Relaxed structures: Im-3m Nb(100) on I4/mmm Ca4As2O(001)

2 cells of Nb(100) on 1 of Ca4As2O(001), with [011] along [010]; the film is strained by −2.8% and −2.8% in the plane and +3.4% along its normal. The learned potential PET-MAD placed the film on the substrate, for up to three pairs of terminations. DFT then relaxed up to 6 Å on each side of the interface, with the rest of the substrate held and the rest of the film rigid, and the same atoms of each slab alone.

The interface (6 As, 12 Ca, 14 Nb and 3 O atoms), relaxed in r2SCAN+rVV10:
35
Lattice="4.5304 0 0 0 4.5304 0 0 0 46.08" pbc="T T F"
Ca 0.002 0.004 6.878
As 2.263 2.263 7.284
O 4.53 4.529 9.348
Ca 2.263 0 9.395
Ca 4.527 2.265 9.398
As 2.265 2.265 11.496
Ca 0 0 12.025
Ca 2.265 2.265 14.441
As 0 0 14.97
Ca 2.265 0 17.073
Ca 0 2.265 17.073
O 2.265 2.265 17.073
As 0 0 19.175
Ca 2.265 2.265 19.704
Ca 0 0 22.12
As 2.265 2.265 22.649
Ca 0 2.265 24.721
O 0 4.53 24.654
Ca 2.266 4.53 24.72
As 2.268 2.273 27.087
Ca 0.001 4.526 27.128
Nb 2.257 0.165 29.269
Nb 0.021 2.173 29.255
Nb 0.005 0.008 30.874
Nb 2.273 2.296 30.998
Nb 2.272 0.034 32.596
Nb 0.009 2.274 32.596
Nb 0.009 0.015 34.299
Nb 2.274 2.281 34.299
Nb 2.274 0.015 36.002
Nb 0.009 2.28 36.002
Nb 0.008 0.014 37.692
Nb 2.273 2.279 37.692
Nb 2.271 0.011 39.257
Nb 0.006 2.277 39.257

The slab of I4/mmm Ca4As2O(001) alone (6 As, 12 Ca and 3 O atoms), relaxed in r2SCAN+rVV10:
21
Lattice="4.5304 0 0 0 4.5304 0 0 0 33.6" pbc="T T F"
Ca 0.002 0.004 6.601
As 2.263 2.263 7.007
Ca 2.263 0 9.119
Ca 4.527 2.265 9.121
O 4.53 4.529 9.072
As 2.265 2.265 11.219
Ca 0 0 11.749
Ca 2.265 2.265 14.164
As 0 0 14.693
Ca 2.265 0 16.796
Ca 0 2.265 16.796
O 2.265 2.265 16.796
As 0 0 18.898
Ca 2.265 2.265 19.428
Ca 0 0 21.843
As 2.265 2.265 22.372
Ca 2.264 0.001 24.482
O 4.529 0 24.538
Ca 4.529 2.266 24.486
As 2.265 2.266 26.598
Ca 0.003 0.001 26.999

The strained slab of Im-3m Nb(100) alone (14 Nb atoms), relaxed in r2SCAN+rVV10:
14
Lattice="4.5304 0 0 0 4.5304 0 0 0 23.04" pbc="T T F"
Nb 0.018 2.259 6.512
Nb 2.283 4.524 6.512
Nb 2.284 2.263 8.125
Nb 0.019 4.528 8.125
Nb 0.019 2.264 9.787
Nb 2.284 4.53 9.787
Nb 0.02 0 11.516
Nb 2.285 2.266 11.516
Nb 2.285 0 13.22
Nb 0.02 2.265 13.22
Nb 2.285 2.264 14.909
Nb 0.02 4.529 14.909
Nb 0.017 2.262 16.474
Nb 2.283 4.527 16.474
